Relaxed surfaces of CdS (P63mc)

Miller indices refer to the conventional cell with roughly a = 4.2 Å, c = 6.7 Å. A slab's termination, or an adsorbate's site, needn't be the most stable one. Unless it was free, the lattice is the bulk crystal's, which may come from another functional.

A (11-20) slab with H added as an adsorbate (8 Cd, 1 H and 8 S atoms, net moment 1 μB), relaxed in r2SCAN+rVV10 with the first 8 atoms held:
17
Lattice="6.7334 0 0 0 7.179 0 0 0 20.5972" pbc="T T F"
S 2.501 1.315 5.771
S 5.868 5.864 5.771
Cd 0.196 0.802 6.429
Cd 3.563 6.377 6.429
Cd 3.264 2.432 7.873
Cd 6.631 4.747 7.873
S 5.824 2.341 8.073
S 2.457 4.838 8.073
S 5.796 5.942 10.01
Cd 0.045 1.09 10.075
S 2.541 1.235 10.06
Cd 3.23 5.956 10.276
Cd 0.306 4.553 11.622
S 5.719 2.426 12.041
S 2.55 4.865 12.414
Cd 2.943 2.294 12.465
H 6.445 1.938 13.065

A (11-20) slab with H added as an adsorbate (8 Cd, 1 H and 8 S atoms, net moment 1 μB), relaxed in r2SCAN+rVV10 with the first 8 atoms held:
17
Lattice="6.7334 0 0 0 7.179 0 0 0 20.5972" pbc="T T F"
S 2.501 1.315 5.771
S 5.868 5.864 5.771
Cd 0.196 0.802 6.429
Cd 3.563 6.377 6.429
Cd 3.264 2.432 7.873
Cd 6.631 4.747 7.873
S 5.824 2.341 8.073
S 2.457 4.838 8.073
S 2.448 1.221 10.011
S 5.826 5.95 10.013
Cd 6.632 1.187 10.223
Cd 3.266 5.995 10.232
Cd 3.519 2.736 11.682
Cd 0.062 4.518 11.894
S 5.834 2.239 12.347
S 2.47 4.864 12.31
H 5.37 5.047 13.005

A (11-20) slab (8 Cd and 8 S atoms), relaxed in r2SCAN+rVV10 with the first 8 atoms held:
16
Lattice="6.7334 0 0 0 7.179 0 0 0 20.5972" pbc="T T F"
S 2.501 1.315 5.771
S 5.868 5.864 5.771
Cd 0.196 0.802 6.429
Cd 3.563 6.377 6.429
Cd 3.264 2.432 7.873
Cd 6.631 4.747 7.873
S 5.824 2.341 8.073
S 2.457 4.838 8.073
S 2.458 1.251 10.026
S 5.824 5.928 10.027
Cd 6.631 1.155 10.223
Cd 3.265 6.024 10.222
Cd 3.569 2.789 11.663
Cd 0.201 4.389 11.669
S 5.872 2.273 12.327
S 2.506 4.905 12.325
